Relaxed point defects in BaTi3Nb4O17 (Cmcm)

Each is one defect in a periodic cell, named by the atoms that it adds and removes. Nearby atoms may have rearranged, and its site needn't be the most stable one. Unless it was free, the lattice is the bulk crystal's, which may come from another functional.

One interstitial He atom (Ba4HeNb16O68Ti12), relaxed in r2SCAN with the lattice free:
101
Lattice="6.681 0.0007 0 0.0009 8.9686 0 -10.0202 13.4519 21.1516" pbc="T T T"
Ti 6.643 8.957 0
O -0.019 3.541 0.911
O 3.345 8.023 0.909
O 5.378 1.001 1.04
O 1.304 1.006 1.086
O 2.03 5.5 1.055
O 4.629 5.483 1.074
Ti 3.439 1.011 1.175
Ti -0.129 5.488 1.184
O 3.389 2.989 1.325
O -0.053 7.477 1.329
Nb 0.138 2.096 2.239
Nb 3.18 6.584 2.243
O -0.028 5.543 2.963
O 3.414 10.028 2.962
O 1.442 2.819 3.3
O 1.905 7.388 3.314
O -1.27 2.939 3.388
Nb 3.526 3.082 3.37
O 3.233 4.916 3.431
O 4.617 7.34 3.374
Nb -0.162 7.572 3.375
O -0.061 9.418 3.443
Ba 0.487 4.338 5.288
He -1.939 5.511 5.288
O 0.03 7.19 5.288
Ba 3.134 8.796 5.288
O 3.309 11.668 5.288
O 3.233 4.916 7.145
O -0.061 9.418 7.133
O -2.064 7.34 7.202
Nb -0.162 7.572 7.201
O -1.269 11.908 7.188
Nb -3.155 12.05 7.206
O 1.905 7.388 7.262
O 1.443 11.788 7.276
O -0.028 5.543 7.613
O -3.267 10.028 7.614
Nb -3.501 6.584 8.333
Nb 0.138 11.065 8.336
O -0.053 7.477 9.247
O -3.291 11.957 9.251
Ti -3.242 9.979 9.401
Ti -0.129 14.456 9.392
O -1.302 9.969 9.536
O 1.305 9.974 9.489
O -2.051 14.45 9.501
O 2.03 14.468 9.521
O -3.336 8.023 9.667
O -0.018 12.509 9.665
Ti -0.038 8.956 10.576
Ti -3.339 13.453 10.58
O -3.345 9.919 11.483
O -0.014 14.405 11.48
O -5.374 7.961 11.634
O -4.651 12.454 11.628
Ti -3.458 7.954 11.749
O -1.284 7.97 11.659
O -2.057 12.45 11.661
Ti 0.101 12.439 11.75
O 0.017 10.468 11.903
O -3.34 14.951 11.902
Nb -3.239 11.346 12.818
Nb -0.087 15.823 12.82
O 0.013 12.415 13.526
O -3.349 16.896 13.528
Nb -6.596 10.372 13.944
O -4.674 10.594 13.92
O -1.954 10.581 13.923
O -5.339 15.081 13.904
O -1.377 15.062 13.936
O -3.363 13.018 14.025
Nb -3.401 14.861 13.954
O 0.014 17.501 14.026
O -6.687 10.791 15.862
Ba -6.656 13.657 15.865
O -3.346 15.276 15.865
Ba -3.315 18.141 15.863
O -3.327 13.017 17.702
O -6.703 17.502 17.703
Nb -3.255 14.856 17.783
O -8.014 15.078 17.807
O -5.294 15.065 17.804
Nb -6.741 19.345 17.773
O -4.717 19.546 17.791
O -1.998 19.566 17.823
O -6.69 12.412 18.2
O -3.327 16.899 18.201
Nb -6.579 15.83 18.909
Nb -3.427 20.307 18.907
O -3.323 14.952 19.824
O -6.68 19.435 19.825
Ti -3.239 16.923 19.978
Ti -6.797 21.406 19.978
O -7.991 16.938 20.1
O -5.397 16.934 20.066
O -8.714 21.413 20.093
O -4.623 21.422 20.068
O -6.685 14.403 20.245
O -3.354 18.889 20.248
Ti -6.679 17.937 21.148

N in place of one O atom (Ba6NNb24O101Ti18, charge -1), loosely relaxed in r2SCAN:
150
Lattice="0 8.9893 0 -9.9645 4.4947 0 0 0 21.1788" pbc="T T T"
Ti -9.963 13.451 0.023
O -6.617 3.552 0.876
O -9.96 8.039 0.884
O -3.338 8.044 0.879
O -5.332 9.979 1.05
O -1.307 0.993 1.053
O -8.655 5.485 1.056
O -4.63 5.486 1.051
O -2.028 5.48 1.063
O -7.936 9.979 1.059
Ti -6.647 5.511 1.167
O -0.002 7.467 1.227
Ti -9.959 10.018 1.157
Ti -3.309 10.005 1.167
O -3.336 2.994 1.312
O -6.632 7.49 1.31
Nb -9.96 6.601 2.247
Nb -3.334 6.604 2.22
Nb -6.62 11.102 2.222
O 0 5.535 2.939
O -6.64 5.534 2.951
O -3.326 10.027 2.951
O -1.352 2.902 3.345
O -8.612 7.402 3.348
O -1.981 7.402 3.287
O -7.985 11.9 3.266
O -5.306 2.898 3.39
Nb -3.328 3.105 3.382
O -4.661 7.385 3.381
Nb -6.63 7.6 3.381
Nb 0 7.581 3.438
O -9.963 4.983 3.476
O -3.323 4.962 3.495
O -6.639 9.46 3.491
O -3.289 2.63 5.295
Ba -6.76 4.289 5.297
Ba -0.001 4.297 5.298
O -6.669 7.132 5.295
Ba -3.232 8.776 5.297
N -9.945 11.657 5.293
O -9.962 4.979 7.115
O -3.322 4.962 7.094
O -6.637 9.459 7.098
Nb -9.962 12.067 7.145
O -5.306 2.898 7.2
O -1.352 2.9 7.245
Nb -3.328 3.105 7.209
O -8.611 7.401 7.241
O -4.66 7.384 7.209
Nb -6.628 7.6 7.211
O -1.98 7.402 7.303
O -7.984 11.898 7.324
O -6.641 5.533 7.64
O -0.001 5.534 7.65
O -3.327 10.026 7.639
Nb -9.958 6.597 8.336
Nb -3.331 6.603 8.369
Nb -6.617 11.102 8.369
O -3.336 2.993 9.278
O -6.632 7.49 9.28
Ti -6.647 5.511 9.423
O -0.003 7.465 9.364
Ti -9.957 10.011 9.433
Ti -3.307 10.004 9.422
O -1.308 0.992 9.536
O -8.656 5.484 9.534
O -4.631 5.485 9.539
O -2.029 5.479 9.526
O -7.936 9.978 9.53
O -5.332 9.979 9.54
O -6.617 3.551 9.714
O -9.96 8.038 9.704
O -3.339 8.043 9.711
Ti -3.321 4.49 10.597
Ti -6.641 8.988 10.596
Ti -9.963 13.442 10.557
O -6.644 5.441 11.501
O -0.001 5.441 11.509
O -3.32 9.934 11.5
O -4.622 3.499 11.679
O -2.021 3.495 11.665
O -7.94 7.993 11.67
O -5.34 7.994 11.676
O -1.308 8.001 11.696
O -8.655 12.495 11.694
Ti -6.652 3.482 11.783
Ti -0.003 3.458 11.762
Ti -3.322 7.975 11.782
O -9.963 5.996 11.921
O -3.318 5.993 11.914
O -6.646 10.489 11.916
Nb -3.328 2.382 12.839
Nb -6.648 6.88 12.839
Nb -0.007 6.881 12.84
O -9.963 7.957 13.548
O -6.63 3.457 13.563
O -3.33 7.951 13.561
Nb -0.003 1.39 13.962
O -1.978 1.611 13.966
Nb -3.324 5.882 13.973
O -7.986 6.098 13.964
O -5.296 6.098 13.959
O -1.348 6.1 13.97
Nb -6.65 10.378 13.974
O -8.616 10.603 13.972
O -4.667 10.584 13.958
O -3.322 4.025 14.108
O -6.646 8.521 14.109
O -0.002 8.523 14.119
Ba -6.651 4.697 15.882
Ba 0.001 4.682 15.881
O -9.962 6.365 15.883
O -3.33 6.355 15.884
Ba -3.315 9.186 15.882
O -6.629 10.854 15.885
O 0.001 8.524 17.649
O -3.319 4.025 17.662
O -6.643 8.521 17.66
Nb -0.002 1.391 17.798
O -1.977 1.609 17.804
Nb -3.323 5.882 17.794
O -7.985 6.099 17.805
O -5.296 6.097 17.81
O -1.347 6.101 17.797
Nb -6.649 10.378 17.794
O -8.616 10.602 17.796
O -4.666 10.585 17.81
O -6.629 3.457 18.206
O -9.963 7.957 18.219
O -3.329 7.951 18.208
Nb -3.327 2.382 18.93
Nb -6.647 6.88 18.93
Nb -0.005 6.882 18.928
O -9.962 5.996 19.847
O -3.317 5.994 19.854
O -6.644 10.49 19.853
Ti -6.65 3.481 19.987
Ti -0.002 3.46 20.004
Ti -3.322 7.974 19.988
O -4.621 3.5 20.09
O -2.021 3.496 20.104
O -7.94 7.993 20.098
O -5.339 7.994 20.093
O -1.306 8.001 20.072
O -8.654 12.495 20.075
O -6.643 5.441 20.268
O 0 5.441 20.257
O -3.32 9.934 20.269
Ti -3.319 4.49 21.172
Ti -6.642 8.989 21.174

N in place of one O atom (Ba6NNb24O101Ti18, charge +1), loosely relaxed in r2SCAN:
150
Lattice="0 8.9893 0 -9.9645 4.4947 0 0 0 21.1788" pbc="T T T"
Ti -3.311 4.478 0.007
Ti -6.631 8.977 0.01
O -6.637 3.549 0.898
O -9.96 8.033 0.888
O -3.318 8.045 0.897
O -1.294 0.987 1.063
O -8.651 5.484 1.082
O -4.613 5.487 1.062
O -2.01 5.494 1.075
O -7.934 9.98 1.061
O -5.332 9.988 1.076
Ti -6.629 5.5 1.177
Ti -9.941 9.989 1.166
Ti -3.302 10.001 1.169
O -3.293 2.998 1.31
O -6.616 7.491 1.317
O -9.936 11.979 1.315
Nb -9.935 6.596 2.235
Nb -3.297 6.603 2.234
Nb -6.616 11.101 2.241
O -9.951 10.017 2.945
O -3.316 10.029 2.949
O -6.63 5.534 2.957
O -5.281 2.901 3.349
O -8.599 7.388 3.343
Nb -9.938 12.097 3.333
O -1.331 2.871 3.377
Nb -3.291 3.104 3.379
O -4.653 7.366 3.393
O -1.956 7.383 3.354
Nb -6.611 7.603 3.372
O -7.973 11.862 3.387
O -9.95 4.959 3.51
O -3.304 4.959 3.499
O -6.624 9.457 3.501
O -3.345 2.647 5.302
Ba -6.62 4.314 5.285
O -0.012 7.126 5.29
O -6.696 7.162 5.312
Ba -9.931 8.789 5.276
Ba -3.267 8.805 5.28
O -0.087 0.458 7.103
O -3.397 4.984 7.09
O -5.324 2.891 7.234
O -1.367 2.918 7.227
Nb -3.321 3.132 7.208
O -2.002 7.37 7.247
O -4.702 7.452 7.203
Nb -6.678 7.605 7.211
Nb -0.042 7.573 7.167
O -6.732 9.469 7.155
O -8.014 11.927 7.237
O -8.658 7.385 7.256
O -0.009 5.526 7.646
O -6.659 5.557 7.649
O -3.347 10.035 7.645
Nb -0.026 2.091 8.338
Nb -3.403 6.65 8.341
Nb -6.671 11.157 8.331
O -3.358 3.008 9.262
O -6.691 7.5 9.32
O -9.957 11.967 9.282
Ti -6.66 5.539 9.435
Ti -0.032 5.55 9.428
Ti -3.347 10.041 9.416
O -1.339 0.981 9.55
O -8.696 5.478 9.496
O -4.662 5.527 9.514
O -2.045 5.527 9.496
O -5.384 9.995 9.547
O -7.991 9.995 9.574
O -0.086 3.517 9.734
O -6.679 3.555 9.731
O -3.378 8.063 9.698
Ti -3.289 4.571 10.568
Ti -0.042 8.987 10.568
Ti -6.684 9.071 10.571
O -6.702 5.447 11.529
O -0.077 5.414 11.528
O -3.342 9.943 11.533
O -4.66 3.528 11.615
O -2.108 3.513 11.595
O -1.326 7.957 11.603
Ti -0.023 3.469 11.708
O -5.377 7.996 11.697
O -8.692 12.47 11.742
Ti -6.77 3.49 11.791
O -8.054 8.025 11.772
Ti -3.256 7.99 11.763
O -9.894 5.921 11.889
O -3.336 6.009 11.908
O -6.62 10.484 11.938
Nb -3.496 2.498 12.743
Nb -6.583 6.955 12.802
Nb -0.051 6.848 12.908
O -3.25 7.962 13.549
N -0.6 3.173 13.599
O -6.58 3.427 13.573
O -1.722 2.296 13.785
Nb -9.759 5.788 13.925
O -8.606 10.631 13.922
Nb -3.313 5.918 14.009
O -1.343 5.939 14.011
O -7.915 5.971 14.033
O -5.291 6.249 13.969
Nb -6.551 10.377 14.024
O -4.562 10.459 14.017
O -3.614 4.078 14.088
O -6.81 8.528 14.134
O -0.371 8.477 14.09
O -0.07 1.71 15.86
Ba -6.331 4.666 15.908
O -3.338 6.367 15.901
Ba -9.785 9.114 15.894
Ba -2.91 9.181 15.88
O -6.66 10.854 15.889
O -3.424 4.025 17.653
O -6.739 8.511 17.665
O -0.107 8.503 17.69
O -4.622 10.51 17.741
Nb -9.9 5.868 17.782
Nb -3.282 5.878 17.835
O -7.942 6.019 17.757
O -1.307 6.014 17.77
Nb -6.598 10.357 17.83
O -8.583 10.642 17.831
O -1.922 1.681 17.885
O -5.254 6.171 17.869
O -6.582 3.444 18.223
O -9.886 7.921 18.208
O -3.249 7.96 18.213
Nb -3.351 2.38 18.916
Nb -6.663 6.883 18.941
Nb -0.004 6.861 18.925
O -9.922 5.981 19.867
O -3.286 5.997 19.86
O -6.603 10.478 19.853
Ti -6.653 3.484 19.999
Ti -0.019 3.47 19.993
Ti -3.325 7.986 19.993
O -4.606 3.504 20.12
O -2.002 3.499 20.077
O -7.925 7.993 20.125
O -5.327 7.986 20.088
O -1.285 7.986 20.127
O -8.647 12.471 20.09
O -6.656 5.433 20.275
O -0.003 5.424 20.268
O -3.336 9.937 20.271
Ti -9.963 4.501 21.15

N in place of one O atom (Ba6NNb24O101Ti18, charge +3), loosely relaxed in r2SCAN:
150
Lattice="0 8.9893 0 -9.9645 4.4947 0 0 0 21.1788" pbc="T T T"
Ti -3.266 4.477 0.012
Ti -6.584 8.974 0.011
O -6.599 3.557 0.898
O -9.913 8.031 0.868
O -3.275 8.047 0.897
O -8.624 5.497 1.044
O -1.264 0.999 1.068
O -4.581 5.497 1.074
O -1.983 5.488 1.058
O -7.906 9.984 1.075
O -5.308 9.986 1.057
Ti -6.587 5.502 1.172
Ti -9.913 9.949 1.156
Ti -3.278 9.99 1.173
O -3.303 3.001 1.313
O -6.62 7.498 1.313
O -9.942 11.986 1.28
Nb -9.922 6.596 2.241
Nb -3.277 6.606 2.244
Nb -6.621 11.101 2.242
O -6.63 5.542 2.949
O -9.946 10.039 2.929
O -3.305 10.037 2.953
Nb -9.95 12.131 3.224
O -1.334 2.855 3.336
Nb -3.314 3.114 3.349
O -5.274 2.915 3.378
O -4.648 7.347 3.362
O -8.593 7.425 3.367
O -1.947 7.428 3.382
Nb -6.622 7.609 3.357
O -7.975 11.853 3.367
O -9.872 4.983 3.509
O -3.233 4.967 3.5
O -6.555 9.461 3.499
Ba -0.08 4.303 5.219
O -9.95 11.633 5.247
O -3.293 2.705 5.324
Ba -6.657 4.328 5.274
O -6.617 7.178 5.322
Ba -3.402 8.842 5.278
O -9.881 4.959 7.073
O -6.56 9.487 7.144
Nb -9.957 12.024 7.06
Nb -3.34 3.122 7.207
O -3.243 4.993 7.188
O -8.628 7.499 7.237
O -1.97 7.507 7.239
Nb -6.622 7.627 7.202
O -7.993 11.895 7.243
O -1.342 2.877 7.267
O -5.298 2.973 7.294
O -4.664 7.387 7.286
O -0.039 5.574 7.579
O -6.725 5.568 7.672
O -3.347 10.079 7.692
Nb -9.919 6.531 8.204
Nb -3.262 6.683 8.359
Nb -6.665 11.146 8.373
O -6.665 7.508 9.329
O -0.01 7.498 9.301
O -3.276 3.033 9.364
Ti -0.015 5.516 9.377
O -1.309 1.011 9.543
O -4.658 5.523 9.509
Ti -6.708 5.577 9.452
O -7.954 9.977 9.485
Ti -3.315 10.131 9.484
O -8.709 5.534 9.634
O -2.02 5.533 9.58
O -5.339 10.024 9.591
O -0.043 3.549 9.674
O -6.678 3.565 9.747
O -3.307 8.054 9.777
Ti -0.1 8.944 10.478
Ti -3.451 4.648 10.581
Ti -6.59 9.06 10.596
O -9.842 9.896 11.396
O -6.596 5.443 11.549
Ti -9.836 7.892 11.516
O -3.252 9.964 11.56
O -4.601 3.456 11.69
O -1.289 7.941 11.726
O -7.988 7.956 11.721
O -5.358 8.039 11.736
O -8.679 12.5 11.715
Ti -6.485 3.476 11.772
O -1.963 3.655 11.8
Ti -3.408 8.092 11.766
O -3.483 5.995 11.913
O -6.72 10.49 11.902
O -0.125 1.599 12.107
Nb -9.835 11.359 12.642
Nb -6.716 6.872 12.915
Nb -3.286 2.459 13.075
N -1.25 3.947 13.051
O -1.424 5.265 13.467
O -6.709 3.413 13.57
O -3.18 7.84 13.598
O -8.133 6.076 13.891
O -4.713 10.51 13.852
Nb -0.122 1.049 14.037
Nb -3.447 5.925 13.999
O -8.732 10.443 13.959
Nb -6.732 10.398 14.023
O -2.033 1.424 14.132
O -5.365 6.108 14.094
O -6.667 8.502 14.108
O -3.615 3.981 14.206
O -0.117 8.222 14.257
O -9.927 6.349 15.786
O -3.048 6.274 15.831
Ba -6.721 4.631 15.934
Ba -3.643 9.086 15.948
O -6.6 10.814 15.881
Ba -0.192 4.716 15.962
O -6.463 8.526 17.649
O -1.962 1.519 17.743
O -3.154 4.02 17.661
O -5.239 6.078 17.723
O -9.801 13.026 17.654
Nb -0.004 1.385 17.756
O -7.967 6.17 17.792
O -8.606 10.532 17.767
O -4.668 10.68 17.841
Nb -3.295 5.867 17.867
O -1.312 6.162 17.862
Nb -6.667 10.368 17.874
O -0.007 3.439 18.178
O -6.648 3.45 18.231
O -3.305 7.936 18.226
Nb -3.262 2.381 18.904
Nb -6.603 6.889 18.903
Nb -9.907 11.401 18.954
O -9.943 5.989 19.81
O -3.293 5.983 19.854
O -6.627 10.487 19.868
Ti -6.56 3.512 20.007
Ti -9.924 7.994 19.963
O -7.899 7.988 20.047
Ti -3.289 8.006 20.004
O -4.576 3.497 20.079
O -1.973 3.496 20.114
O -5.298 7.995 20.118
O -1.258 7.998 20.077
O -8.62 12.503 20.124
O -6.574 5.452 20.253
O -9.899 9.925 20.258
O -3.266 9.938 20.267
Ti -9.911 4.557 21.12

N in place of one O atom (Ba6NNb24O101Ti18, atomic moments summing to 0.7 μB), loosely relaxed in r2SCAN:
150
Lattice="0 8.9893 0 -9.9645 4.4947 0 0 0 21.1788" pbc="T T T"
Ti -3.322 4.494 0.002
Ti -6.642 8.992 0.002
O -6.64 3.55 0.898
O -9.961 8.044 0.905
O -3.32 8.044 0.899
O -1.303 0.994 1.074
O -8.661 5.488 1.074
O -4.624 5.49 1.07
O -2.02 5.489 1.071
O -7.944 9.986 1.068
O -5.34 9.984 1.07
Ti -6.636 5.51 1.174
Ti -9.958 10.017 1.175
Ti -3.313 10.004 1.176
O -3.322 2.995 1.314
O -6.642 7.49 1.313
O 0 7.486 1.314
Nb -9.953 6.606 2.239
Nb -3.311 6.606 2.239
Nb -6.632 11.102 2.239
O -6.643 5.531 2.954
O 0 5.529 2.955
O -3.324 10.025 2.956
O -5.293 2.892 3.364
O -1.345 2.881 3.363
Nb -3.313 3.103 3.377
O -8.615 7.386 3.366
O -4.667 7.376 3.36
O -1.974 7.388 3.362
Nb -6.637 7.6 3.375
O -7.986 11.874 3.359
Nb -9.958 12.094 3.377
O -9.959 4.961 3.502
O -3.316 4.96 3.501
O -6.637 9.456 3.5
O -3.318 2.634 5.293
Ba -6.636 4.297 5.289
Ba -0.001 4.293 5.288
O -6.639 7.133 5.292
Ba -3.33 8.785 5.29
O -9.96 11.622 5.285
O -9.949 4.959 7.095
O -3.307 4.954 7.084
O -6.626 9.45 7.087
O -5.288 2.895 7.224
O -1.34 2.873 7.229
Nb -3.305 3.097 7.204
O -8.614 7.387 7.226
O -4.666 7.369 7.226
O -1.974 7.39 7.211
Nb -6.634 7.592 7.203
O -7.981 11.866 7.211
Nb -9.955 12.095 7.196
O -6.642 5.527 7.63
O -0.001 5.521 7.614
O -3.327 10.021 7.63
Nb -3.302 6.605 8.338
Nb -6.631 11.103 8.335
Nb -9.945 6.622 8.367
O -9.96 11.961 9.243
O -3.314 2.989 9.276
O -6.643 7.485 9.277
Ti -6.629 5.506 9.41
Ti -9.952 9.999 9.394
Ti -3.31 10.001 9.41
O -1.307 0.988 9.513
O -8.655 5.484 9.516
O -4.618 5.482 9.514
O -2.019 5.484 9.51
O -7.942 9.978 9.509
O -5.344 9.977 9.519
O -6.641 3.542 9.686
O -3.317 8.037 9.685
O -9.961 8.052 9.695
Ti -3.314 4.496 10.578
Ti -6.642 8.994 10.573
Ti 0.001 8.966 10.557
O -6.631 5.438 11.481
O 0 5.506 11.474
O -3.334 9.931 11.481
O -4.617 3.496 11.651
O -2.004 3.5 11.672
O -7.958 7.995 11.673
O -5.343 7.99 11.655
O -1.307 8.01 11.666
O -8.655 12.508 11.669
Ti -6.665 3.471 11.762
Ti -0.009 3.56 11.823
Ti -3.326 7.964 11.762
N -0.003 1.511 11.884
O -3.324 5.99 11.9
O -6.645 10.486 11.901
Nb -3.361 2.385 12.813
Nb -6.642 6.881 12.814
Nb -0.02 6.908 12.853
O -6.627 3.452 13.542
O -3.329 7.946 13.542
O -9.963 7.975 13.598
O -1.964 1.595 13.901
O -8.011 6.075 13.902
O -1.356 6.089 13.946
O -8.617 10.603 13.946
Nb -0.014 1.387 14.01
Nb -3.338 5.877 13.973
O -5.308 6.101 13.958
Nb -6.655 10.373 13.971
O -4.665 10.579 13.959
O -3.333 4.019 14.091
O -6.652 8.516 14.092
O -0.013 8.509 14.155
O 0 1.898 15.923
Ba -6.672 4.7 15.882
Ba -0.001 4.708 15.904
O -3.316 6.348 15.883
Ba -3.297 9.189 15.882
O -6.651 10.846 15.882
O -3.32 4.029 17.68
O -6.648 8.525 17.678
O -0.001 8.53 17.683
Nb -0.005 1.401 17.806
O -1.977 1.607 17.829
Nb -3.332 5.885 17.803
O -7.99 6.097 17.828
O -5.3 6.106 17.809
O -1.35 6.107 17.82
Nb -6.645 10.381 17.801
O -8.616 10.608 17.823
O -4.666 10.593 17.807
O -6.638 3.461 18.22
O 0 3.465 18.237
O -3.324 7.955 18.221
Nb -3.333 2.384 18.941
Nb -6.649 6.88 18.942
Nb -0.009 6.885 18.943
O 0 1.505 19.881
O -3.323 5.995 19.863
O -6.639 10.49 19.862
Ti -6.648 3.48 20.001
Ti -0.007 3.481 20.016
Ti -3.329 7.974 20.002
O -4.625 3.502 20.108
O -2.021 3.499 20.112
O -7.943 7.996 20.109
O -5.338 7.995 20.109
O -1.303 8 20.11
O -8.66 12.493 20.111
O -6.64 5.44 20.279
O -0.002 5.444 20.281
O -3.326 9.934 20.28
Ti 0.001 0.008 21.172

N in place of one O atom (Ba6NNb24O101Ti18, charge +2, atomic moments summing to 0.7 μB), loosely relaxed in r2SCAN:
150
Lattice="0 8.9893 0 -9.9645 4.4947 0 0 0 21.1788" pbc="T T T"
Ti -3.269 4.476 0.023
Ti -9.915 13.456 0.005
O -6.619 3.547 0.872
O -9.936 8.048 0.877
O -3.297 8.046 0.892
O -5.337 9.984 1.047
O -1.298 0.999 1.079
O -8.659 5.479 1.05
O -4.617 5.503 1.074
O -2.015 5.487 1.052
O -7.94 9.996 1.072
Ti -6.587 5.495 1.156
Ti -9.89 9.974 1.161
Ti -3.271 9.998 1.169
O -3.337 2.998 1.309
O -6.658 7.494 1.299
O -0.021 7.493 1.294
Nb -9.941 6.601 2.223
Nb -3.297 6.606 2.238
Nb -6.617 11.107 2.231
O -6.649 5.536 2.933
O -0.009 5.545 2.935
O -3.334 10.035 2.95
O -1.347 2.87 3.321
O -4.672 7.359 3.34
Nb -6.642 7.614 3.316
Nb -0.011 7.625 3.306
O -7.999 11.866 3.318
O -5.298 2.916 3.382
Nb -3.322 3.106 3.38
O -8.614 7.402 3.369
O -1.975 7.417 3.388
O -9.917 4.977 3.5
O -3.273 4.963 3.49
O -6.602 9.466 3.489
Ba -0.038 4.295 5.24
O -3.275 2.664 5.309
Ba -6.725 4.317 5.266
O -6.618 7.156 5.282
Ba -3.423 8.813 5.289
O -9.916 11.645 5.253
O -9.933 4.981 7.12
O -3.317 4.992 7.121
O -6.617 9.465 7.097
Nb -9.961 12.088 7.097
O -5.314 2.923 7.18
Nb -3.356 3.14 7.212
O -8.617 7.431 7.244
O -1.972 7.426 7.19
Nb -6.634 7.596 7.157
O -1.346 2.947 7.257
O -4.66 7.418 7.299
O -8.008 11.891 7.28
O -0.008 5.544 7.568
O -6.634 5.552 7.628
O -3.299 10.058 7.66
Nb -0.018 2.141 8.299
Nb -6.611 11.113 8.339
Nb -3.276 6.661 8.359
O -0.067 7.448 9.242
O -3.348 3.021 9.288
Ti -0.025 5.536 9.333
O -6.648 7.498 9.29
Ti -6.551 5.543 9.41
Ti -3.25 10.078 9.441
O -1.245 1.028 9.538
O -4.604 5.528 9.526
O -2.001 5.48 9.5
O -7.961 9.993 9.497
O -5.347 9.983 9.531
O -8.61 5.561 9.554
O -6.62 3.551 9.696
O -9.953 8.067 9.747
O -3.234 8.067 9.747
Ti -9.783 4.427 10.391
Ti -6.676 9.006 10.51
Ti -3.319 4.551 10.637
O -6.624 5.422 11.485
O -3.324 9.984 11.525
O -9.951 10.059 11.501
O -1.995 3.5 11.604
O -5.371 7.983 11.629
O -8.639 12.446 11.623
O -4.596 3.54 11.735
O -7.991 7.984 11.692
Ti -9.928 8.276 11.668
Ti -6.56 3.443 11.766
Ti -3.518 8.046 11.758
O -3.274 6.071 11.859
O -1.211 8.364 11.904
O -6.647 10.456 11.91
N -0.611 0.572 12.116
Nb -6.674 6.832 12.841
Nb -3.182 2.443 12.909
Nb -9.693 11.455 13.085
O -0.115 3.168 13.395
O -6.806 3.38 13.545
O -3.413 7.968 13.565
O -8.072 6.087 13.848
O -1.306 6.238 13.815
O -5.3 5.967 13.914
O -4.664 10.719 13.902
Nb -3.323 5.982 13.983
Nb -6.564 10.32 13.97
O -3.076 4.088 14.061
O -6.452 8.457 14.087
O -8.618 10.292 14.053
Nb -0.085 1.374 14.158
O -2.07 1.491 14.171
O -9.683 12.944 14.335
Ba -0.391 4.608 15.878
Ba -6.857 4.65 15.879
O -3.243 6.325 15.874
Ba -3.644 9.144 15.938
O -6.575 10.802 15.866
O -9.96 6.359 15.96
O -3.156 4.013 17.646
O -9.801 12.992 17.642
O -5.327 6.009 17.748
O -6.479 8.509 17.657
O -8.665 10.466 17.746
O -2.006 1.485 17.789
O -8.029 6.161 17.828
O -1.383 6.166 17.841
Nb -6.727 10.358 17.795
Nb -0.077 1.342 17.931
Nb -3.401 5.86 17.858
O -4.711 10.677 17.859
O -6.72 3.429 18.193
O -0.062 3.431 18.21
O -3.376 7.925 18.22
Nb -3.342 2.4 18.92
Nb -6.674 6.887 18.907
Nb -0.008 6.894 18.884
O -6.668 10.48 19.844
O -0.014 1.509 19.883
O -3.338 5.984 19.853
Ti -6.628 3.491 19.973
Ti -9.957 8.039 19.982
Ti -3.306 7.996 19.997
O -4.626 3.499 20.06
O -2.013 3.507 20.129
O -7.942 7.995 20.051
O -5.337 7.991 20.126
O -1.297 8 20.053
O -8.662 12.493 20.122
O -6.622 5.436 20.249
O -9.94 9.949 20.26
O -3.3 9.936 20.267
Ti -6.582 8.999 21.148

One interstitial Ag atom (AgBa4Nb16O68Ti12, net moment 1 μB), relaxed in r2SCAN with the lattice free:
101
Lattice="6.6945 0.0112 -0.0002 0.0138 8.9946 0.0001 -10.0206 13.4755 21.1188" pbc="T T T"
Ti 6.703 8.97 0.002
O 3.386 8.041 0.938
O 0.018 3.521 0.953
O 1.337 0.983 1.112
O 5.424 0.99 1.095
O 2.044 5.497 1.095
O 4.648 5.483 1.105
Ti 3.503 1.013 1.198
Ti -0.137 5.465 1.205
O 3.424 2.979 1.356
O -0.051 7.464 1.36
Nb 3.139 6.606 2.207
Nb 0.196 2.057 2.262
O -0.029 5.53 2.995
O 3.462 10.048 3
O 1.91 7.365 3.348
O 1.481 2.773 3.371
O -1.227 2.91 3.418
Nb 3.597 3.054 3.373
O 4.621 7.334 3.415
Nb -0.197 7.551 3.369
O 3.298 4.919 3.478
O 0.051 9.404 3.496
Ba 0.491 4.334 5.304
Ag 4.014 6.054 5.304
O 0.027 7.171 5.304
Ba 2.33 9.221 5.304
O 3.373 11.744 5.304
O 3.298 4.919 7.131
O 0.05 9.404 7.113
O -2.074 7.323 7.194
Nb -0.198 7.55 7.238
O 1.495 11.768 7.238
O -1.213 11.905 7.191
Nb -3.084 12.038 7.234
O 1.909 7.365 7.26
O -0.03 5.53 7.613
O -3.233 10.037 7.609
Nb 0.21 11.051 8.346
Nb -3.556 6.595 8.402
O -0.051 7.464 9.248
O -3.256 11.962 9.253
Ti -3.177 9.996 9.41
Ti -0.124 14.459 9.404
O -1.257 9.973 9.513
O 1.351 9.978 9.496
O -2.033 14.467 9.504
O 2.057 14.492 9.514
O -3.309 8.03 9.67
O 0.032 12.515 9.656
Ti 0.009 8.957 10.606
Ti -3.271 13.453 10.622
O -3.308 9.921 11.483
O 0.024 14.415 11.476
O -5.353 7.945 11.63
O -4.618 12.453 11.642
O -1.258 7.966 11.664
O -2.021 12.452 11.658
Ti -3.403 7.965 11.766
Ti 0.143 12.454 11.751
O 0.05 10.471 11.902
O -3.305 14.969 11.905
Nb -3.238 11.348 12.839
Nb -0.024 15.848 12.824
O 0.044 12.416 13.528
O -3.315 16.914 13.541
Nb -6.6 10.365 13.945
O -4.655 10.59 13.916
O -1.928 10.574 13.928
O -5.3 15.079 13.903
O -1.333 15.085 13.927
O -3.309 13.025 14.027
Nb -3.354 14.872 13.951
O -6.626 17.515 14.021
O -6.657 10.782 15.862
Ba -6.644 13.658 15.855
O -3.304 15.285 15.864
Ba -3.293 18.161 15.872
O -3.285 13.025 17.706
O -6.649 17.518 17.701
Nb -3.244 14.869 17.781
O -7.994 15.082 17.811
O -5.267 15.067 17.799
Nb -6.696 19.365 17.774
O -4.674 19.578 17.801
O -1.946 19.582 17.824
O -6.67 12.412 18.186
O -3.296 16.908 18.199
Nb -6.576 15.84 18.888
Nb -3.366 20.34 18.903
O -3.289 14.963 19.825
O -6.646 19.462 19.823
Ti -3.197 16.946 19.976
Ti -6.731 21.451 19.961
O -7.957 16.945 20.086
O -5.361 16.944 20.07
O -8.68 21.433 20.097
O -4.585 21.453 20.063
O -6.647 14.413 20.244
O -3.315 18.908 20.251
Ti -6.612 17.946 21.104
